Relaxed crystal structures

Pb5Sb8S17 (C2/c), relaxed in r2SCAN+rVV10:
{"group": "C2/c", "cell": {"a": 13.501, "b": 11.873, "c": 20.127, "beta": 106.8}, "sites": [["Pb", "4e", 0, 0.1782, 0.25], ["Pb", "8f", 0.2315, 0.3699, 0.8227], ["Pb", "8f", 0.2366, 0.0855, 0.949], ["Sb", "8f", -0.0036, 0.4801, 0.6012], ["Sb", "8f", 0.0115, 0.1945, 0.0296], ["Sb", "8f", 0.047, 0.1246, 0.6674], ["Sb", "8f", 0.2281, 0.3102, 0.414], ["S", "4e", 0, 0.7413, 0.25], ["S", "8f", 0.1066, 0.4164, 0.5019], ["S", "8f", 0.1109, 0.1408, 0.3974], ["S", "8f", 0.1107, 0.4241, 0.3235], ["S", "8f", 0.1187, 0.3111, 0.1239], ["S", "8f", 0.1301, 0.0275, 0.0595], ["S", "8f", 0.1301, 0.3124, 0.9361], ["S", "8f", 0.1465, 0.0056, 0.2549], ["S", "8f", 0.1829, 0.2665, 0.6698]]}

Rb2Sb4S7 (P21/c), relaxed in HSEsol:
{"group": "P2_1/c", "cell": {"a": 7.089, "b": 12.246, "c": 10.734, "beta": 128.69}, "sites": [["Rb", "4e", 0.1459, 0.0621, 0.3504], ["Sb", "4e", 0.3313, 0.1544, 0.054], ["Sb", "4e", 0.4023, 0.6382, 0.647], ["S", "2a", 0, 0, 0], ["S", "4e", 0.1811, 0.2316, 0.6568], ["S", "4e", 0.3189, 0.7023, 0.8205], ["S", "4e", 0.3827, 0.5335, 0.2208]]}

CsSbAsS4 (P-1), relaxed in r2SCAN+rVV10:
{"group": "P-1", "cell": {"a": 6.445, "b": 6.472, "c": 9.505, "alpha": 80.66, "beta": 89.37, "gamma": 76.09}, "sites": [["Cs", "2i", 0.1801, 0.1552, 0.0707], ["Sb", "2i", 0.1678, 0.1786, 0.5374], ["As", "2i", 0.3971, 0.5899, 0.6955], ["S", "2i", 0.0928, 0.4815, 0.726], ["S", "2i", 0.199, 0.8355, 0.4096], ["S", "2i", 0.3197, 0.9201, 0.7629], ["S", "2i", 0.4194, 0.5748, 0.0817]]}

Na3SbS3 (P213), relaxed in r2SCAN+rVV10:
{"group": "P2_13", "cell": {"a": 8.59}, "sites": [["Na", "4a", 0.061, 0.061, 0.061], ["Na", "4a", 0.5697, 0.5697, 0.5697], ["Na", "4a", 0.8258, 0.8258, 0.8258], ["Sb", "4a", 0.2859, 0.2859, 0.2859], ["S", "12b", 0.0138, 0.2496, 0.359]]}

KSbS2 (P21/c), relaxed in r2SCAN+rVV10:
{"group": "P2_1/c", "cell": {"a": 6.487, "b": 10.05, "c": 7.213, "beta": 108.91}, "sites": [["K", "4e", 0.1458, 0.0319, 0.303], ["Sb", "4e", 0.4321, 0.682, 0.4265], ["S", "4e", 0.1385, 0.7272, 0.5545], ["S", "4e", 0.358, 0.0326, 0.7619]]}
